Relaxed surfaces of CaCoFeB6 (Imm2)

Miller indices refer to the conventional cell with roughly a = 3.1 Å, b = 6.3 Å, c = 8.2 Å. A slab's termination, or an adsorbate's site, needn't be the most stable one. Unless it was free, the lattice is the bulk crystal's, which may come from another functional.

A (121) slab (60 B, 10 Ca, 10 Co and 10 Fe atoms), relaxed in r2SCAN with the first 34 atoms held:
90
Lattice="8.7542 0 0 -2.151 8.5534 0 0 0 24.4914" pbc="T T F"
Co 7.805 1.819 10.439
B 3.191 4.115 10.448
Co 2.352 6.095 10.439
B 6.493 8.391 10.448
B 6.066 3.14 10.574
B 7.568 3.951 10.597
B 0.614 7.416 10.574
B 2.116 8.228 10.597
B 4.566 0.984 11.771
B 6.066 1.825 11.767
B -0.887 5.261 11.771
B 0.614 6.102 11.767
B 0.189 0.88 11.866
Fe 4.315 3.143 11.898
B 3.49 5.157 11.866
Fe -1.138 7.419 11.898
Ca 1.153 3.448 12.235
Ca 4.455 7.725 12.235
B 7.568 1.769 12.576
Co 6.729 3.75 12.567
B 2.116 6.046 12.576
Co 1.277 8.027 12.567
B 1.689 0.794 12.702
B 3.191 1.605 12.725
B 4.991 5.071 12.702
B 6.493 5.882 12.725
B 3.49 2.915 13.899
B 4.991 3.756 13.895
B 6.792 7.192 13.899
B -0.462 8.033 13.895
Fe -0.062 0.797 14.026
B 7.867 2.811 13.994
Fe 3.239 5.074 14.026
B 2.415 7.088 13.994
B 1.279 1.55 7.621
B 2.693 2.376 7.594
B 4.58 5.827 7.621
B 5.995 6.653 7.594
B 5.577 1.228 7.689
Ca 6.609 3.813 7.705
B 0.125 5.505 7.689
Ca 1.156 8.09 7.705
Fe 1.037 3.596 7.81
Fe 4.338 7.873 7.81
B 4.291 2.223 8.131
B -1.162 6.499 8.131
Co 3.456 4.202 8.321
Co -1.997 8.479 8.321
B 7.138 1.195 8.366
B -0.126 2.012 8.446
B 1.685 5.472 8.366
B 3.176 6.288 8.446
B 4.577 3.221 9.683
B 0.158 3.339 9.661
B 1.684 4.194 9.665
B -0.876 7.497 9.683
B 3.459 7.616 9.661
B 4.986 8.471 9.665
Fe 5.39 1.232 9.793
Fe -0.063 5.509 9.793
Ca 2.255 1.486 10.129
Ca 5.557 5.762 10.129
Ca 5.499 1.138 14.347
Ca 0.046 5.415 14.347
Co 2.339 1.421 14.642
Co 5.64 5.698 14.642
B 0.612 2.694 14.789
B 2.148 3.535 14.835
B 6.477 3.698 14.768
B 3.913 6.971 14.789
B 5.449 7.812 14.835
B 1.024 7.974 14.768
B 7.921 0.537 16.13
B 0.617 1.418 16.095
Fe 7.631 2.651 16.138
B 2.468 4.814 16.13
B 3.919 5.695 16.095
Fe 2.178 6.928 16.138
B 3.463 0.399 16.324
B 6.765 4.676 16.324
Co 1.259 3.312 16.59
Co 4.561 7.589 16.59
B 2.169 1.381 16.727
B 5.471 5.657 16.727
Ca 4.427 3.059 16.77
Ca -1.026 7.335 16.77
B 5.062 0.22 16.891
B 6.487 1.011 16.889
B -0.39 4.497 16.891
B 1.035 5.287 16.889

A (130) slab (72 B, 12 Ca, 12 Co and 12 Fe atoms), relaxed in r2SCAN:
108
Lattice="8.1988 0 0 0 11.1743 0 0 0 25.4567" pbc="T T F"
Ca 4.11 10.37 7.467
B 6.544 2.823 8.135
B 2.469 8.408 8.109
B 1.609 2.845 8.174
B 5.713 8.384 8.169
B 4.098 4.708 8.319
B 8.197 10.294 8.291
B 8.195 2.427 8.426
B 4.1 7.991 8.358
Co 1.246 0.739 8.503
Fe 6.935 0.783 8.492
Co 5.323 6.309 8.537
Fe 2.839 6.36 8.487
B 1.602 9.805 8.514
B 2.508 4.201 8.596
B 5.715 4.233 8.569
B 6.607 9.777 8.554
Ca 8.188 7.464 8.982
Ca 4.093 1.994 9.199
B 1.6 5.314 9.725
B 6.626 5.35 9.673
B 5.699 10.921 9.713
B 2.516 10.951 9.669
B 8.191 1.499 10.013
B 4.094 7.096 10.005
Fe 6.931 3.274 10.141
Fe 2.819 8.856 10.142
Co 1.269 3.239 10.171
Co 5.37 8.845 10.187
B 4.101 10.585 10.239
B 0.012 4.989 10.253
B 1.617 1.138 10.486
B 6.577 1.125 10.515
B 2.476 6.713 10.506
B 5.736 6.747 10.467
Ca 4.099 4.503 11.014
Ca 0.001 10.056 10.983
B 2.5 2.313 11.489
B 5.708 2.297 11.516
B 1.601 7.878 11.504
B 6.612 7.902 11.473
B 0.005 4.02 11.739
B 4.1 9.607 11.738
Fe 2.82 0.205 11.86
Co 5.369 0.192 11.86
Co 1.276 5.77 11.864
Fe 6.925 5.787 11.855
B 4.105 1.964 11.994
B 0.008 7.54 11.98
B 1.612 3.683 12.222
B 6.598 3.666 12.237
B 2.496 9.253 12.237
B 5.712 9.277 12.216
Ca 0.007 1.457 12.726
Ca 4.107 7.058 12.728
B 2.498 4.849 13.217
B 5.712 4.833 13.232
B 1.613 10.413 13.238
B 6.595 10.437 13.217
B 4.108 0.975 13.474
B 0.006 6.551 13.46
Fe 2.826 2.728 13.599
Co 5.375 2.745 13.59
Co 1.27 8.324 13.594
Fe 6.92 8.31 13.594
B 4.104 4.496 13.715
B 0.001 10.082 13.716
B 1.608 6.219 13.938
B 2.513 0.613 13.98
B 5.701 0.637 13.95
B 6.6 6.202 13.964
Ca -0.001 4.013 14.44
Ca 4.101 9.634 14.471
B 6.576 1.803 14.948
B 2.478 7.391 14.939
B 1.637 1.769 14.986
B 5.716 7.378 14.968
B 4.112 3.526 15.201
B 0.002 9.105 15.215
Fe 2.832 5.242 15.313
Co 5.368 5.277 15.282
Co 1.271 10.845 15.267
Fe 6.918 10.834 15.312
B 8.194 1.419 15.449
B 4.092 7.016 15.441
B 5.7 3.202 15.729
B 1.6 8.769 15.741
B 2.527 3.165 15.78
B 6.616 8.739 15.785
Ca 8.193 6.521 16.255
Ca 4.089 1.052 16.472
Co 1.224 2.207 16.917
B 1.616 4.283 16.885
B 6.608 4.314 16.858
B 2.509 9.912 16.9
B 5.702 9.885 16.94
Fe 6.939 2.156 16.967
B 4.097 6.088 17.028
Fe 2.836 7.733 16.962
Co 5.346 7.777 16.951
B 0.001 0.525 17.096
B 0 3.807 17.135
B 4.098 9.396 17.163
B 1.615 0.131 17.285
B 6.569 0.107 17.345
B 2.445 5.693 17.319
B 5.71 5.67 17.28
Ca 0.011 9.319 17.987

A (110) slab (48 B, 8 Ca, 8 Co and 8 Fe atoms), relaxed in r2SCAN:
72
Lattice="7.0386 0 0 0 8.1988 0 0 0 26.066" pbc="T T F"
Ca 2.289 4.093 7.465
B 6.418 4.085 7.985
B 2.889 8.191 8.017
B 3.419 1.533 8.256
B 7.009 2.571 8.296
B 6.955 5.61 8.274
B 3.455 6.645 8.285
Co 1.512 1.318 8.941
Co 5.032 5.376 8.919
Fe 1.491 6.904 8.942
Fe 5.015 2.804 8.953
B 6.497 6.641 9.538
B 6.578 1.598 9.603
B 3.009 2.513 9.587
B 3.047 5.688 9.628
B 3.568 4.099 9.862
B 0.076 8.193 9.859
Ca 4.456 0.009 10.196
Ca 0.89 4.112 10.332
B 1.65 0.003 10.667
B 5.161 4.104 10.663
B 2.169 1.608 10.929
B 5.718 2.48 10.94
B 5.674 5.72 10.9
B 2.208 6.588 10.944
Fe 3.698 2.81 11.646
Co 0.187 1.278 11.652
Co 3.701 5.374 11.664
Fe 0.18 6.91 11.651
B 5.217 1.605 12.391
B 1.669 2.499 12.379
B 1.704 5.703 12.398
B 5.182 6.603 12.357
B 5.744 8.197 12.638
B 2.232 4.099 12.656
Ca 3.042 0.007 13.017
Ca 6.528 4.106 13.05
B 0.3 -0.001 13.41
B 3.826 4.098 13.428
B 0.827 1.604 13.669
B 4.388 2.504 13.709
B 4.353 5.704 13.676
B 0.862 6.598 13.688
Co 5.869 1.275 14.402
Fe 2.352 2.811 14.415
Co 2.345 5.377 14.414
Fe 5.872 6.909 14.42
B 0.324 2.489 15.123
B 0.362 5.708 15.138
B 3.852 6.58 15.126
B 3.896 1.621 15.166
B 4.409 0.005 15.403
B 0.882 4.102 15.399
Ca 1.641 0.013 15.735
Ca 5.115 4.109 15.871
B 6.003 -0.001 16.205
B 2.456 4.094 16.208
B 6.523 1.589 16.438
B 3.074 2.542 16.528
B 2.992 5.697 16.463
B 6.561 6.612 16.479
Co 4.538 1.277 17.147
Fe 1.041 2.804 17.124
Co 1.02 5.417 17.125
Fe 4.555 6.904 17.114
B 2.615 1.511 17.792
B 6.115 2.545 17.782
B 6.151 5.632 17.811
B 2.562 6.67 17.77
B 6.681 4.091 18.05
B 3.153 8.185 18.081
Ca 0.243 8.193 18.601

A (112) slab (60 B, 10 Ca, 10 Co and 10 Fe atoms), relaxed in r2SCAN with the first 32 atoms held:
90
Lattice="7.0386 0 0 2.6754 9.8856 0 0 0 26.0386" pbc="T T F"
B 7.858 4.298 11.077
B 5.677 9.24 11.077
B 7.027 2.829 11.658
B 4.845 7.772 11.658
Co 5.032 2.15 12.091
Co 2.85 7.093 12.091
B 3.564 0.531 12.199
B 3.544 3.56 12.171
B 8.421 5.474 12.199
B 8.401 8.503 12.171
Ca 0.844 0.317 12.521
Ca 5.701 5.26 12.521
B 5.162 0.099 12.84
B 2.98 5.042 12.84
B 3.037 2.004 12.883
Fe 1.513 3.412 12.941
B 7.894 6.947 12.883
Fe 6.37 8.354 12.941
B 6.52 2.755 13.367
B 4.339 7.698 13.367
B 5.689 1.286 13.948
B 3.507 6.229 13.948
Co 3.694 0.607 14.381
Co 1.513 5.55 14.381
B 2.206 2.018 14.462
B 7.084 3.931 14.489
B 7.063 6.96 14.462
B 4.902 8.874 14.489
Ca 4.363 3.717 14.811
Ca 9.22 8.66 14.811
B 1.643 3.499 15.131
B 6.5 8.442 15.131
Ca 3.493 3.392 7.743
B 6.204 3.547 7.714
Ca 8.351 8.335 7.743
B 4.023 8.49 7.714
Co 2.681 0.222 7.837
B 1.317 1.637 7.756
Co 7.538 5.165 7.837
B 6.174 6.58 7.756
B 0.696 0.089 8.118
B 7.784 3.135 8.096
B 5.553 5.031 8.118
B 5.603 8.078 8.096
Fe 6.294 1.568 8.433
Fe 4.113 6.511 8.433
B 4.323 0.897 8.732
B 2.142 5.84 8.731
B 1.351 4.357 9.37
B 6.208 9.3 9.371
B 7.001 0.125 9.83
Co 6.405 3.734 9.807
B 4.82 5.068 9.831
Co 4.223 8.676 9.807
B 4.895 2.092 9.868
B 2.714 7.035 9.868
Ca 2.206 1.875 10.264
Ca 7.063 6.817 10.264
B 6.485 1.645 10.537
B 4.304 6.588 10.537
Fe 5.004 0.014 10.643
B 4.354 3.538 10.564
Fe 2.822 4.957 10.643
B 9.211 8.48 10.564
B 1.743 0.492 15.209
B 6.6 5.435 15.209
Fe 7.207 1.865 15.262
Fe 5.026 6.808 15.262
B 5.202 1.224 15.644
B 3.021 6.167 15.644
B 2.217 4.679 16.212
B 7.074 9.622 16.212
Co 7.207 3.985 16.666
Co 5.025 8.928 16.666
B 0.871 0.475 16.781
B 5.728 5.418 16.781
B 5.738 2.382 16.884
B 3.557 7.325 16.884
Fe 5.93 0.333 17.33
B 5.182 3.901 17.272
Fe 3.749 5.275 17.33
B 3 8.844 17.272
Ca 3.125 1.959 17.388
Ca 7.982 6.902 17.388
B 7.281 1.961 17.55
B 5.099 6.903 17.55
B 2.03 4.375 17.887
B 6.887 9.318 17.887
B 1.043 3.19 18.241
B 5.9 8.133 18.241
